Relaxed surfaces of Mn4F7H11O10 (P-1)

Miller indices refer to the conventional cell with roughly a = 5.8 Å, b = 6.3 Å, c = 8.5 Å, alpha = 97.4°, beta = 76.4°, gamma = 90.0°. A slab's termination, or an adsorbate's site, needn't be the most stable one. Unless it was free, the lattice is the bulk crystal's, which may come from another functional.

A (001) slab (14 F, 22 H, 8 Mn and 20 O atoms), relaxed in r2SCAN+rVV10 with the first 24 atoms held:
64
Lattice="5.7077 0 0 -0.0392 6.1369 0 0 0 30.5677" pbc="T T F"
O 3.296 5.401 12.447
O 0.447 5.422 12.493
H 0.448 4.502 12.896
F 3.316 2.738 13.015
F 0.471 2.935 12.996
H 3.255 5.888 13.318
H 2.485 2.461 14.51
F 2.98 0.065 14.81
H 2.139 5.689 15.044
H 0.211 0.313 15.232
O 5.641 1.253 15.236
H 0.947 1.913 15.284
O 1.96 2.573 15.332
H 1.682 3.513 15.336
F 0.927 4.982 15.284
H 5.423 4.274 15.523
F 4.621 3.761 15.758
H 5.116 1.366 16.057
H 4.307 4.075 17.25
F 1.422 0.891 17.572
F 4.285 1.088 17.553
H 1.406 5.461 17.672
O 1.407 4.541 18.075
O 4.265 4.562 18.121
F 3.317 1.393 6.227
H 3.297 0.606 6.818
H 2.73 2.665 6.86
H 2.712 4.257 7.442
O 2.312 3.32 7.496
F 3.201 5.614 7.666
H 2.548 2.939 8.401
H 3.284 5.696 8.985
F 0.476 2.069 9.469
F 3.305 2.185 9.46
H 0.477 0.497 9.579
O 0.443 5.712 9.975
O 3.3 5.68 10.046
O 1.878 3.701 10.986
O 4.748 3.701 11.001
Mn 0.46 2.496 11.238
Mn 1.872 5.567 11.228
Mn 4.726 5.566 11.231
Mn 3.315 2.49 11.255
O 1.881 1.275 11.487
O 4.758 1.276 11.474
O 0.013 2.544 19.109
O 2.843 2.54 19.124
Mn 1.429 1.319 19.316
Mn 4.291 1.331 19.317
Mn 2.858 4.387 19.339
Mn 5.671 4.394 19.354
O 0.015 0.126 19.566
O 2.857 0.131 19.585
O 4.259 4.296 20.511
O 1.415 4.275 20.61
H 1.409 3.389 21.045
F 4.336 1.628 21.145
F 1.406 1.694 21.14
H 3.938 4.111 21.843
H 3.627 0.899 22.098
H 2.094 0.665 22.226
O 2.927 0.446 22.715
F 3.548 4.162 22.775
H 3.062 5.588 22.754

A (001) slab (21 F, 33 H, 12 Mn and 30 O atoms), relaxed in r2SCAN+rVV10 with the first 44 atoms held:
96
Lattice="5.7077 0 0 -0.0392 6.1369 0 0 0 38.6594" pbc="T T F"
H 2.485 2.461 14.51
F 2.98 0.065 14.81
H 2.139 5.689 15.044
H 0.211 0.313 15.232
O 5.641 1.253 15.236
H 0.947 1.913 15.284
O 1.96 2.573 15.332
H 1.682 3.513 15.336
F 0.927 4.982 15.284
H 5.423 4.274 15.523
F 4.621 3.761 15.758
H 5.116 1.366 16.057
H 4.307 4.075 17.25
F 1.422 0.891 17.572
F 4.285 1.088 17.553
H 1.406 5.461 17.672
O 1.407 4.541 18.075
O 4.265 4.562 18.121
O 0.01 2.555 19.092
O 2.842 2.553 19.087
Mn 1.43 1.335 19.33
Mn 4.284 1.335 19.33
Mn -0.012 4.407 19.336
Mn 2.832 4.4 19.324
O 0.018 0.118 19.573
O 2.85 0.116 19.568
O 4.263 4.246 20.539
O 1.414 4.266 20.585
H 1.415 3.347 20.988
F 4.283 1.583 21.107
F 1.438 1.779 21.087
H 4.221 4.733 21.41
H 3.451 1.305 22.602
F 3.907 5.047 22.902
H 3.105 4.534 23.136
O 0.899 0.098 23.327
H 1.138 5.295 23.324
H 1.913 0.758 23.376
O 2.927 1.418 23.424
H 2.648 2.358 23.428
F 1.893 3.826 23.376
H 0.681 3.118 23.615
F 5.588 2.606 23.849
H 0.375 0.21 24.149
F 3.333 1.412 6.219
H 3.312 0.624 6.808
H 2.746 2.677 6.862
H 2.725 4.268 7.441
O 2.329 3.331 7.501
F 3.212 5.632 7.656
H 2.569 2.952 8.405
H 3.295 5.712 8.972
F 0.491 2.078 9.466
F 3.317 2.196 9.466
H 0.491 0.51 9.57
O 0.457 5.724 9.963
O 3.311 5.688 10.034
O 1.89 3.71 10.987
O 4.761 3.71 10.997
Mn 0.473 2.504 11.238
Mn 1.885 5.577 11.216
Mn 4.737 5.575 11.217
Mn 3.328 2.5 11.262
O 1.896 1.284 11.487
O 4.769 1.284 11.47
O 3.311 5.4 12.436
O 0.457 5.436 12.473
H 0.457 4.525 12.886
F 3.336 2.751 13.027
F 0.482 2.94 12.993
H 3.27 5.89 13.303
H 5.252 2.911 25.355
H 2.349 4.228 25.747
F 2.34 5.92 25.674
F 5.181 6.093 25.664
O 2.349 3.349 26.198
O 5.207 3.408 26.216
O 0.952 1.387 27.233
O 3.792 1.384 27.255
Mn 2.374 0.163 27.419
Mn 5.235 0.173 27.43
Mn 0.902 3.235 27.466
Mn 3.805 3.229 27.452
O 0.922 5.104 27.656
O 3.759 5.108 27.684
O 5.203 3.148 28.623
O 2.357 3.119 28.723
H 2.351 2.232 29.156
F 2.345 0.525 29.252
F 5.284 0.452 29.262
H 4.866 2.932 29.965
H 4.528 5.86 30.209
H 2.991 5.649 30.32
O 3.817 5.414 30.818
F 4.464 2.976 30.885
H 3.977 4.42 30.857
